Relaxed surfaces of Na2Ni7O14 (R-3)

Miller indices refer to the conventional cell with roughly a = 7.4 Å, c = 16.6 Å. A slab's termination, or an adsorbate's site, needn't be the most stable one. Unless it was free, the lattice is the bulk crystal's, which may come from another functional.

A (0001) slab (8 Na, 28 Ni and 56 O atoms), relaxed in r2SCAN+U:
92
Lattice="7.3813 0 0 0 12.7848 0 0 0 26.1171" pbc="T T F"
Na 3.687 2.127 7.688
Na 7.378 8.52 7.688
O 5.637 4.586 9.249
O 1.947 10.978 9.249
O 7.375 0.001 9.29
O 2.66 0.917 9.311
O 5.249 1.852 9.31
O 0.583 2.596 9.251
O 3.143 3.624 9.309
O 1.142 5.605 9.25
O 3.684 6.393 9.29
O 6.35 7.31 9.311
O 1.558 8.245 9.31
O 4.274 8.989 9.251
O 6.833 10.017 9.309
O 4.832 11.997 9.25
Ni 7.376 4.262 10.124
Ni 3.685 10.654 10.124
Ni 6.858 1.516 10.24
Ni 2.631 5.187 10.239
Ni 5.255 6.084 10.239
Ni 3.167 7.908 10.24
Ni 6.322 11.58 10.239
Ni 1.565 12.476 10.239
Ni 4.216 0.615 10.294
Ni 2.106 2.429 10.294
Ni 4.731 3.35 10.293
Ni 0.525 7.008 10.294
Ni 5.796 8.821 10.294
Ni 1.041 9.742 10.293
O 5.812 0.281 11.225
O 1.019 1.215 11.225
O 6.274 2.978 11.224
O 1.658 3.95 11.225
O 4.223 4.901 11.224
O 6.813 5.858 11.224
O 2.122 6.673 11.225
O 4.709 7.607 11.225
O 2.583 9.37 11.224
O 5.348 10.342 11.225
O 0.533 11.293 11.224
O 3.122 12.25 11.224
O 3.684 2.131 11.253
O 7.374 8.524 11.253
Na 7.38 4.261 13.003
Na 3.69 10.653 13.003
Na 0.001 0.001 13.114
Na 3.692 6.393 13.114
O 5.724 0.312 14.892
O 1.108 1.284 14.893
O 3.697 2.13 14.864
O 6.363 3.047 14.892
O 1.569 3.981 14.892
O 4.259 4.796 14.893
O 6.849 5.753 14.893
O 2.033 6.704 14.892
O 4.798 7.676 14.893
O 0.007 8.523 14.864
O 2.672 9.439 14.892
O 5.26 10.373 14.892
O 0.568 11.189 14.893
O 3.158 12.146 14.893
Ni 2.65 0.912 15.824
Ni 5.276 1.833 15.824
Ni 3.166 3.646 15.824
Ni 6.341 7.304 15.824
Ni 1.585 8.225 15.824
Ni 6.856 10.039 15.824
Ni 0.523 2.746 15.877
Ni 5.817 4.57 15.878
Ni 1.059 5.467 15.878
Ni 4.214 9.138 15.877
Ni 2.126 10.963 15.878
Ni 4.75 11.859 15.878
Ni 0.006 0 15.993
Ni 3.696 6.392 15.993
O 4.239 0.637 16.808
O 2.132 2.409 16.807
O 4.722 3.344 16.807
O 0.006 4.261 16.827
O 0.548 7.03 16.808
O 5.823 8.802 16.807
O 1.031 9.737 16.807
O 3.697 10.653 16.827
O 6.798 1.665 16.866
O 2.549 5.049 16.867
O 5.435 6.068 16.868
O 3.107 8.058 16.866
O 6.239 11.442 16.867
O 1.744 12.461 16.868
Na 3.694 2.134 18.429
Na 0.004 8.527 18.429

A (3-2-12) slab (12 Na, 42 Ni and 84 O atoms), relaxed in r2SCAN+U:
138
Lattice="10.2204 0 0 4.4482 11.2081 0 0 0 27.9803" pbc="T T F"
O 8.965 0.626 7.505
O 7.726 8.681 7.549
O 6.702 2.297 7.614
O 4.46 3.891 7.641
O 12.357 5.499 7.634
O 10.086 7.128 7.597
O 5.492 10.263 7.599
Na 7.732 10.92 8.133
Ni 7.268 0.68 8.211
Ni 4.981 2.26 8.214
Ni 2.715 3.856 8.207
Ni 10.653 5.473 8.223
Ni 8.364 7.126 8.228
Ni 6.019 8.616 8.181
Ni 14.013 10.282 8.214
Na 6.603 4.461 8.644
O 5.46 0.508 8.773
O 3.187 2.098 8.785
O 11.125 3.754 8.778
O 8.83 5.375 8.782
O 6.563 6.906 8.784
O 4.222 8.52 8.79
O 12.216 10.146 8.771
Na 2.958 6.648 9.508
O 7.517 1.015 10.192
O 5.267 2.626 10.189
O 2.961 4.257 10.177
O 10.926 5.861 10.195
O 8.598 7.488 10.164
O 6.304 9.07 10.165
O 14.259 10.641 10.197
Ni 5.716 0.873 10.564
Ni 3.463 2.517 10.571
Ni 11.383 4.106 10.563
Ni 9.1 5.754 10.576
Ni 6.81 7.323 10.556
Ni 4.51 8.896 10.564
Ni 12.444 10.482 10.562
O 3.902 0.75 11.045
O 9.556 3.986 11.04
O 7.288 5.572 11.005
O 4.979 7.141 11.02
O 12.931 8.724 11.05
O 10.643 10.328 11.044
O 1.648 2.342 11.054
Na 6.031 11.145 11.344
Na 8.252 2.077 12.091
O 5.988 1.197 12.42
O 3.686 2.844 12.412
O 11.641 4.411 12.42
O 9.257 6.164 12.397
O 6.999 7.629 12.42
O 4.761 9.225 12.406
O 12.676 10.824 12.411
Ni 9.804 4.283 12.843
Ni 7.496 5.878 12.829
Ni 5.213 7.456 12.836
Ni 4.167 1.112 12.867
Ni 1.882 2.684 12.856
Ni 13.183 9.094 12.864
Ni 10.877 10.659 12.856
O 2.376 0.93 13.286
O 10.327 2.391 13.32
O 7.956 4.146 13.296
O 5.683 5.714 13.295
O 3.404 7.344 13.323
O 11.39 8.909 13.33
O 9.071 10.548 13.316
Na 11.341 6.521 13.499
Na 7.775 8.606 14.484
O 4.342 1.528 14.662
O 2.072 2.989 14.696
O 10.046 4.579 14.665
O 7.727 6.218 14.651
O 5.492 7.783 14.658
O 13.434 9.413 14.686
O 11.161 10.981 14.685
Ni 2.567 1.235 15.126
Ni 10.502 2.806 15.114
Ni 8.24 4.468 15.126
Ni 5.934 6.033 15.117
Ni 3.683 7.671 15.146
Ni 9.313 10.844 15.138
Ni 11.621 9.249 15.153
O 0.763 1.074 15.57
O 8.681 2.722 15.561
O 6.441 4.303 15.57
O 4.136 5.902 15.576
O 12.118 7.498 15.562
O 9.86 8.963 15.584
O 7.476 10.716 15.562
Na 6.417 1.842 15.89
Na 2.865 3.982 16.638
O 2.801 1.577 16.927
O 10.767 3.168 16.937
O 8.474 4.799 16.938
O 6.186 6.403 16.931
O 9.562 11.141 16.942
O 3.918 7.986 16.961
O 11.829 9.555 16.976
Ni 0.986 1.402 17.41
Ni 8.953 3.046 17.418
Ni 6.673 4.645 17.42
Ni 4.387 6.231 17.418
Ni 12.307 7.804 17.426
Ni 10.017 9.374 17.406
Ni 7.735 11.022 17.418
O 9.402 1.292 17.792
O 7.152 2.903 17.79
O 4.858 4.485 17.785
O 2.592 6.058 17.817
O 10.519 7.639 17.818
O 8.192 9.267 17.787
O 5.936 10.87 17.804
Na 5.939 8.48 18.475
O 3.545 0.166 19.204
O 1.262 1.822 19.196
O 9.209 3.411 19.208
O 6.901 4.981 19.211
O 4.675 6.608 19.191
O 12.554 8.222 19.197
O 10.288 9.753 19.2
Na 12.515 10.667 19.337
Ni 1.734 0.064 19.774
Ni 9.688 1.659 19.767
Ni 7.401 3.239 19.77
Na 11.385 4.208 19.85
Ni 5.104 4.845 19.767
Ni 2.878 6.512 19.8
Ni 10.753 8.002 19.753
Ni 8.465 9.655 19.759
O 10.209 0.028 20.34
O 6.761 9.629 20.348
O 7.968 1.622 20.367
O 3.405 4.865 20.383
O 11.392 6.447 20.433
O 9.032 8 20.385
O 5.704 3.293 20.477

A (11-26) slab (12 Na, 42 Ni and 84 O atoms), relaxed in r2SCAN+U:
138
Lattice="10.2204 0 0 4.8895 11.6204 0 0 0 28.2319" pbc="T T F"
O 4.301 4.65 7.727
O 11.281 5.079 7.895
O 11.418 10.249 8.099
O 11.108 11.526 8.056
Ni 2.939 5.693 8.185
O 5.271 2.169 8.257
O 1.947 2.545 8.365
Na 6.351 5.424 8.445
Na 7.626 1.931 8.589
O 7.532 11.565 8.611
O 12.243 7.142 8.718
O 7.991 8.778 8.75
Ni 9.834 9.337 8.664
Ni 3.928 3.238 8.851
Ni 10.58 6.496 8.855
Ni 4.697 0.642 9.003
O 8.697 6.02 8.98
O 9.515 3.439 9.226
Ni 11.384 3.907 9.322
O 10.35 0.694 9.693
Ni 1.986 1.277 9.691
O 2.842 4.531 9.686
Ni 7.568 10.218 9.874
O 3.681 1.799 10.029
O 10.054 7.916 9.954
O 5.743 9.693 9.96
O 9.348 10.676 9.969
Ni 8.253 7.48 10.07
O 6.432 6.975 10.233
Ni 8.972 4.794 10.37
O 10.728 5.268 10.413
O 7.167 4.263 10.51
Ni 9.767 2.131 10.749
O 1.292 2.677 10.731
O 7.947 1.605 10.919
Na 12.298 7.135 11
O 6.973 11.565 11.04
Ni 5.199 11.084 11.053
O 7.758 8.888 11.197
O 13.605 10.597 11.249
Ni 5.965 8.433 11.332
O 8.475 6.231 11.447
O 4.154 8.043 11.486
Ni 6.693 5.736 11.616
O 9.207 3.614 11.787
O 4.947 5.146 11.812
Na 9.899 9.514 11.857
Ni 7.443 3.071 11.956
O 5.658 2.569 12.177
Ni 8.241 0.396 12.33
O 10.029 0.791 12.251
O 5.472 9.846 12.448
Na 11.434 4.218 12.475
O 11.317 11.507 12.54
Ni 13.898 9.394 12.646
O 6.332 7.186 12.677
O 12.087 8.886 12.844
Ni 4.433 6.704 12.941
O 6.96 4.529 13.028
O 12.725 6.195 13.24
Ni 5.183 4.032 13.255
O 7.727 1.886 13.37
Na 1.798 0.12 13.484
Ni 5.934 1.383 13.578
O 3.382 3.594 13.553
O 13.424 10.845 13.731
O 4.138 1.008 13.813
Ni 11.651 10.357 13.964
O 3.887 8.251 14.086
O 9.9 9.785 14.145
Ni 12.357 7.681 14.267
O 4.758 5.409 14.415
O 10.583 7.193 14.5
O 5.514 2.822 14.675
Ni 2.962 5.033 14.651
Na 7.097 6.298 14.747
O 11.39 4.531 14.859
O 6.392 0.222 14.99
Ni 3.713 2.383 14.973
O 1.936 1.886 15.201
Ni 9.353 11.332 15.288
O 11.921 9.151 15.387
Ni 10.109 8.643 15.586
O 7.454 10.849 15.552
O 12.69 6.53 15.69
Na 7.684 2.2 15.754
O 8.315 8.19 15.783
Ni 10.876 6.02 15.9
O 9.089 5.625 15.979
O 3.238 3.847 16.051
Ni 1.454 3.345 16.273
O 3.95 1.269 16.416
O 9.911 2.802 16.444
Na 3.887 8.526 16.374
Ni 2.204 0.68 16.613
O 9.633 9.994 16.744
O 0.422 0.185 16.782
Ni 7.822 9.603 16.898
O 10.402 7.439 16.981
O 6.029 9.148 17.034
O 6.813 6.473 17.19
Ni 8.587 6.952 17.177
Na 11.709 10.911 17.225
O 11.17 4.811 17.31
O 7.605 3.739 17.498
Ni 9.351 4.285 17.48
O 1.73 2.153 17.719
O 8.389 1.147 17.816
Ni 10.145 1.621 17.86
O 7.355 11.063 17.997
O 5.215 4.617 18.2
Ni 5.534 10.556 18.16
O 4.438 7.36 18.262
O 8.044 8.345 18.27
O 13.954 10.12 18.276
Ni 6.219 7.818 18.357
O 6.055 1.884 18.541
Ni 6.91 5.139 18.538
O 8.767 5.721 18.536
Ni 7.732 2.508 18.907
O 9.601 2.976 19.004
O 0.2 0.396 19.25
Ni 4.201 5.773 19.227
Ni 4.969 3.176 19.376
Ni 13.428 11.539 19.374
O 5.796 9.258 19.481
O 11.764 10.893 19.508
Na 11.493 4.483 19.639
O 6.254 6.47 19.619
Ni 3.953 8.698 19.567
Na 2.546 0.993 19.786
O 6.949 3.869 19.863
Ni 5.958 0.721 20.044
O 3.627 4.245 19.973
O 12.592 7.785 20.137
O 12.901 6.508 20.176
O 7.834 1.334 20.334
O 4.597 1.765 20.502

A (0001) slab (8 Na, 28 Ni and 56 O atoms), relaxed in r2SCAN+U:
92
Lattice="7.3813 0 0 0 12.7848 0 0 0 26.0837" pbc="T T F"
Na 3.693 2.132 7.655
Na 0.002 8.525 7.655
O 4.25 0.516 9.218
O 2.012 2.459 9.217
O 4.813 3.426 9.217
O 0.001 4.265 9.233
O 0.56 6.909 9.218
O 5.702 8.851 9.217
O 1.123 9.818 9.217
O 3.692 10.657 9.233
O 6.839 1.512 9.252
O 2.655 5.17 9.252
O 5.271 6.11 9.252
O 3.149 7.904 9.252
O 6.346 11.563 9.252
O 1.58 12.503 9.252
Ni 5.811 0.303 10.217
Ni 1.047 1.213 10.216
Ni 6.338 3.046 10.193
Ni 1.578 3.969 10.192
Ni 4.217 4.884 10.216
Ni 6.85 5.778 10.193
Ni 2.121 6.696 10.217
Ni 4.737 7.605 10.216
Ni 2.647 9.439 10.193
Ni 5.269 10.361 10.192
Ni 0.526 11.277 10.216
Ni 3.159 12.17 10.193
Ni 3.692 2.134 10.276
Ni 0.001 8.526 10.276
O 0.001 0.003 11.16
O 2.554 0.817 11.214
O 5.4 1.807 11.214
O 0.534 2.766 11.164
O 3.12 3.776 11.213
O 5.818 4.552 11.165
O 1.032 5.475 11.165
O 3.691 6.395 11.16
O 6.245 7.209 11.214
O 1.71 8.199 11.214
O 4.225 9.159 11.164
O 6.811 10.169 11.213
O 2.128 10.945 11.165
O 4.723 11.867 11.165
Na 0 4.259 13.023
Na 3.69 10.652 13.023
Na 3.691 2.133 13.061
Na 0 8.525 13.061
O 2.658 0.918 14.919
O 5.254 1.84 14.919
O 0.571 2.616 14.871
O 3.157 3.626 14.92
O 5.672 4.585 14.87
O 1.136 5.575 14.87
O 3.69 6.39 14.923
O 6.349 7.31 14.919
O 1.563 8.233 14.919
O 4.261 9.009 14.871
O 6.847 10.018 14.92
O 1.981 10.978 14.87
O 4.827 11.968 14.87
O 7.381 12.782 14.923
Ni 7.38 4.259 15.808
Ni 3.69 10.651 15.808
Ni 4.222 0.614 15.891
Ni 6.855 1.508 15.868
Ni 2.112 2.424 15.891
Ni 4.734 3.346 15.891
Ni 2.644 5.18 15.867
Ni 5.261 6.089 15.867
Ni 0.532 7.007 15.891
Ni 3.165 7.901 15.868
Ni 5.803 8.816 15.891
Ni 1.044 9.739 15.891
Ni 6.335 11.572 15.867
Ni 1.57 12.482 15.867
O 5.801 0.282 16.831
O 1.036 1.222 16.832
O 4.233 4.881 16.832
O 2.111 6.675 16.831
O 4.726 7.614 16.832
O 0.542 11.273 16.832
O 3.689 2.128 16.85
O 6.259 2.967 16.866
O 1.679 3.934 16.866
O 6.822 5.876 16.865
O 7.38 8.52 16.85
O 2.568 9.359 16.866
O 5.37 10.326 16.866
O 3.131 12.269 16.865
Na 7.379 4.26 18.429
Na 3.689 10.653 18.429

A (4-3-14) slab (16 Na, 56 Ni and 112 O atoms, net moment 3.2 μB), relaxed in r2SCAN+U with the first 69 atoms held:
184
Lattice="10.2204 0 0 -0.8827 15.9247 0 0 0 28.1933" pbc="T T F"
O 2.871 3.138 11.813
Na 2.897 5.589 11.941
O 7.433 12.299 11.931
Ni 4.759 15.647 11.855
Ni 3.378 1.347 12.111
O 0.619 4.684 12.074
O 5.245 13.865 12.105
Ni 1.07 2.898 12.31
O 8.541 6.305 12.315
O 2.947 15.486 12.347
O 6.353 7.871 12.49
Na 0.669 14.581 12.48
O 1.577 1.107 12.608
Ni 9.027 4.523 12.566
O 9.496 2.726 12.696
Ni 6.753 6.098 12.801
O 3.906 9.561 12.752
O 7.242 4.292 13.023
Ni 4.448 7.667 13.028
O 1.654 11.041 13.033
O 4.991 5.772 13.304
Ni 2.143 9.236 13.255
O -0.599 12.608 13.36
O 7.32 14.226 13.448
Ni -0.131 10.811 13.49
Na 8.227 0.753 13.576
O 2.543 7.463 13.566
O 0.355 9.029 13.74
Ni 7.826 12.436 13.746
O 5.067 15.772 13.709
Ni 5.519 13.986 13.945
O 3.652 1.468 13.951
O 8.278 10.65 13.982
O 1.463 3.035 14.125
Na 6 9.745 14.115
O 6.025 12.196 14.243
Ni 3.255 15.611 14.201
O 3.724 13.814 14.331
Ni 1.864 1.261 14.436
O 9.237 4.725 14.387
Ni 9.779 2.83 14.663
O 6.985 6.205 14.668
O 1.47 15.381 14.658
O 0.101 0.936 14.939
Ni 7.474 4.399 14.89
O 4.731 7.772 14.995
Ni 5.2 5.974 15.125
O 2.43 9.39 15.083
O 7.874 2.626 15.201
Na 2.455 11.841 15.211
O 0.177 10.936 15.344
O 5.686 4.192 15.375
Ni 2.936 7.599 15.381
O 3.388 5.813 15.617
Ni 0.629 9.15 15.58
O 8.1 12.557 15.586
Na 1.11 4.908 15.75
Ni 8.586 10.774 15.836
O 5.912 14.123 15.76
O 1.135 7.359 15.878
O 9.054 8.977 15.966
O 3.464 15.813 16.022
Ni 6.312 12.35 16.071
O 2.096 1.368 16.303
O 6.801 10.544 16.293
Ni 4.007 13.919 16.298
Ni 1.702 15.487 16.525
O -0.158 2.935 16.63
O 4.549 12.024 16.574
O 3.279 4.355 6.966
O 1.101 6.213 7.384
Ni 3.785 2.772 7.576
O 9.142 7.806 7.664
Ni 1.656 4.499 7.785
O 6.834 9.441 7.913
O 4.357 1.116 7.963
Ni 9.646 6.121 8.042
O 4.564 11.066 8.105
O 2.054 2.699 8.214
Ni 7.404 7.744 8.283
O 2.238 12.643 8.314
O -0.095 4.354 8.433
Ni 5.134 9.349 8.521
O 0.021 14.207 8.579
Na 2.232 15.048 8.555
O 7.877 5.943 8.676
Ni 2.862 11.007 8.782
O 7.978 15.839 8.811
O 5.618 7.576 8.869
Na 1.098 8.252 8.904
Ni 0.556 12.523 9.005
O 3.324 9.186 9.108
O 6.598 1.546 9.21
Ni 8.56 14.161 9.262
O 4.338 3.123 9.431
O 1.08 10.731 9.364
Ni 6.282 15.772 9.5
Na 6.695 3.82 9.587
O 8.983 12.341 9.632
Ni 4.852 1.353 9.7
O 2.06 4.724 9.774
O 6.766 13.974 9.802
Ni 2.538 2.941 9.972
O -0.175 6.347 10.015
Na 7.639 10.442 9.96
O 4.473 15.514 10.026
Ni 0.28 4.553 10.214
O 7.736 7.966 10.24
O 3.047 1.16 10.289
O 0.765 2.761 10.495
Ni 8.26 6.193 10.472
O 5.467 9.524 10.496
O 8.71 4.399 10.735
Ni 5.96 7.744 10.676
O 3.158 11.12 10.738
Ni 3.66 9.357 10.926
O 6.468 5.95 10.971
O 0.855 12.698 11.023
O 4.157 7.546 11.216
Ni 1.379 10.923 11.169
O 8.843 14.27 11.265
O 1.868 9.126 11.408
Ni 9.29 12.492 11.439
O 6.552 15.86 11.484
O 5.161 1.507 11.602
Ni 7.027 14.088 11.624
O -0.439 10.701 11.671
O 2.218 13.716 16.648
O 7.748 4.551 16.736
Na 7.864 6.948 16.736
Ni 0.301 1.11 16.774
O -0.086 15.261 16.913
Ni 8.25 2.732 17.029
O 5.509 6.107 16.98
O 8.695 0.949 17.144
Ni 5.951 4.303 17.226
O 3.217 7.72 17.221
O 6.444 2.53 17.415
O 0.926 9.313 17.41
Na 6.375 0.162 17.512
Ni 3.702 5.923 17.474
O 4.151 4.136 17.621
O 8.894 10.88 17.647
Ni 1.427 7.507 17.708
O 1.906 5.731 17.855
Ni 9.364 9.082 17.888
O 6.593 12.449 17.907
O -0.389 7.309 18.065
Ni 7.089 10.667 18.155
O 4.301 14.017 18.164
O 7.587 8.87 18.329
Ni 4.755 12.223 18.441
O 1.963 15.608 18.354
O 0.583 1.203 18.611
O 5.314 10.445 18.63
Ni 2.473 13.8 18.649
Na 2.788 2.119 18.793
O 2.979 12.063 18.847
O 8.514 2.817 18.858
Ni 0.147 15.313 18.886
Na 0.819 11.301 19.025
Ni 8.991 1.015 19.149
O 6.25 4.473 19.061
O 4.001 6.059 19.295
O 0.774 13.629 19.278
Ni 6.714 2.631 19.367
O 1.705 7.63 19.52
Ni 4.459 4.245 19.609
O 8.679 15.251 19.583
O 7.25 0.899 19.669
O -0.48 9.268 19.678
O 4.961 2.542 19.926
Ni 2.192 5.833 19.856
Na 6.209 6.869 19.926
O 7.524 10.917 19.924
Na 7.259 13.534 19.888
Ni -0.079 7.433 20.069
O 2.766 4.136 20.228
O 5.201 12.336 20.212
Ni 7.975 9.112 20.323
Ni 5.715 10.632 20.475
O 0.522 5.827 20.612
O 8.456 7.4 20.711
O 6.269 8.995 20.96

A (2-1-13) slab (16 Na, 56 Ni and 112 O atoms), relaxed in r2SCAN+U:
184
Lattice="12.6072 0 0 -3.6061 13.6707 0 0 0 27.1822" pbc="T T F"
O 0.248 0.149 7.72
O 1.845 3.368 7.735
O -1.556 6.984 7.719
O 0.042 10.202 7.735
Ni 1.018 1.75 7.877
Ni -0.785 8.585 7.878
O 11.816 2.39 8.141
Na 10.848 4.669 8.118
O 10.013 9.225 8.142
Na 9.047 11.505 8.119
Ni 11.137 0.602 8.194
Ni 9.334 7.437 8.194
O 8.654 5.738 8.254
O 6.852 12.573 8.254
O 6.072 4.554 8.494
O 4.27 11.389 8.494
O 9.374 1.123 8.557
Ni 6.89 6.196 8.606
O 7.572 7.958 8.557
Ni 5.088 13.03 8.607
Ni 4.416 5.023 9.015
O 5.107 6.775 8.976
Ni 2.614 11.858 9.015
O 3.305 13.61 8.976
O 3.712 3.328 9.081
O 1.91 10.163 9.081
Na 5.904 2.337 9.192
Na 4.101 9.17 9.189
O 2.627 5.527 9.382
O 0.825 12.362 9.382
Ni 1.978 3.771 9.509
Ni 0.175 10.606 9.509
O 1.267 2.048 9.718
O -0.536 8.883 9.718
O 0.182 4.292 9.805
O -1.62 11.127 9.805
Ni -0.506 2.568 9.976
Ni -2.309 9.403 9.976
O 11.334 0.89 10.19
O 10.33 3.156 10.228
O 9.53 7.725 10.19
O 8.527 9.991 10.228
Ni 9.571 1.41 10.364
Ni 7.768 8.245 10.364
O 7.085 6.548 10.588
O 5.282 13.383 10.589
O 7.784 1.927 10.675
Na 9.043 5.428 10.687
O 5.981 8.763 10.675
Na 7.242 12.265 10.687
Ni 7.118 0.165 10.815
Ni 5.315 7.001 10.814
O 4.584 5.323 11.004
O 2.782 12.158 11.005
O 5.349 0.719 11.088
O 3.546 7.555 11.087
Ni 2.827 5.835 11.194
Ni 1.024 12.669 11.194
O 2.143 4.123 11.359
O 0.341 10.957 11.359
O 1.04 6.351 11.526
O -0.762 13.186 11.526
Ni 0.365 4.606 11.633
Ni -1.437 11.441 11.633
O -0.204 2.859 11.788
O -2.008 9.694 11.788
O 11.21 5.128 11.961
O 9.407 11.963 11.961
Ni 10.478 3.404 12.076
Ni 8.676 10.24 12.076
O 9.737 1.696 12.22
O 7.933 8.532 12.22
O 8.559 3.946 12.434
O 6.756 10.782 12.434
Ni 7.979 2.192 12.515
Ni 6.176 9.028 12.515
O 7.297 0.46 12.644
O 5.494 7.297 12.643
O 6.212 2.67 12.834
O 4.408 9.506 12.833
Ni 5.543 0.96 12.947
Ni 3.74 7.796 12.946
O 2.978 6.079 13.064
O 1.175 12.914 13.064
O 3.761 1.479 13.255
O 1.958 8.314 13.256
Ni 1.227 6.606 13.358
Ni -0.576 13.442 13.358
O 0.56 4.867 13.471
O -1.243 11.703 13.472
Na 11.686 1.399 13.591
Na 2.726 3.723 13.59
Na 9.881 8.234 13.592
Na 0.921 10.557 13.591
O 1.243 0.254 13.711
O -0.56 7.089 13.711
Ni -1.227 5.35 13.824
Ni -3.03 12.185 13.824
O 10.649 3.642 13.927
O 8.846 10.478 13.927
O 9.629 5.877 14.118
O 7.826 12.713 14.118
Ni 8.867 4.161 14.236
Ni 7.064 10.997 14.236
O 8.199 2.451 14.349
O 6.395 9.287 14.348
O 7.113 4.66 14.539
O 5.31 11.496 14.538
O 5.851 1.174 14.748
Ni 6.431 2.929 14.667
O 4.048 8.011 14.748
Ni 4.628 9.765 14.667
O 4.674 3.425 14.963
O 2.87 10.261 14.962
Ni 3.932 1.717 15.106
Ni 2.129 8.552 15.106
O 1.397 6.828 15.221
O -0.406 13.664 15.221
O 2.008 2.263 15.394
O 0.204 9.097 15.394
Ni 1.437 0.515 15.549
Ni -0.365 7.35 15.549
O -1.04 5.605 15.656
O -2.844 12.441 15.656
O 12.267 0.999 15.823
O 10.464 7.833 15.824
Ni 9.78 6.122 15.988
Ni 7.977 12.958 15.988
O 9.062 4.401 16.095
O 7.258 11.238 16.095
O 8.023 6.633 16.178
O 6.22 13.469 16.177
Ni 7.293 4.955 16.368
Ni 5.489 11.791 16.367
O 6.627 3.193 16.507
Na 3.564 6.528 16.496
O 4.824 10.029 16.507
Na 1.759 13.362 16.495
O 5.522 5.409 16.594
O 3.719 12.244 16.594
Ni 4.839 3.711 16.818
Ni 3.036 10.547 16.818
O 4.08 1.965 16.955
O 3.077 4.232 16.993
O 2.277 8.8 16.954
O 1.274 11.066 16.993
Ni 2.309 2.553 17.206
Ni 0.506 9.388 17.206
O 1.62 0.83 17.377
O -0.182 7.664 17.377
O 0.536 3.073 17.464
O -1.267 9.908 17.464
Ni -0.175 1.351 17.673
Ni -1.978 8.185 17.673
O 9.98 6.429 17.801
O 8.176 13.265 17.8
Na 8.506 2.786 17.993
Na 6.703 9.619 17.991
O 10.697 1.794 18.101
O 8.895 8.628 18.101
Ni 9.994 0.098 18.167
O 7.5 5.181 18.206
Ni 8.191 6.933 18.168
O 5.697 12.017 18.206
O 5.036 3.998 18.625
Ni 5.717 5.761 18.576
O 3.233 10.834 18.625
Ni 3.913 12.597 18.576
O 8.337 0.568 18.688
O 6.535 7.402 18.688
O 3.953 6.219 18.928
O 2.149 13.054 18.928
O 2.594 2.732 19.04
Ni 3.273 4.52 18.988
O 0.792 9.567 19.041
Ni 1.47 11.355 18.988
Na 3.56 0.452 19.063
Na 1.759 7.287 19.064
Ni 0.785 3.371 19.304
Ni -1.018 10.206 19.305
O -0.042 1.754 19.447
O -1.845 8.588 19.447
O 1.556 4.973 19.463
O -0.248 11.808 19.462
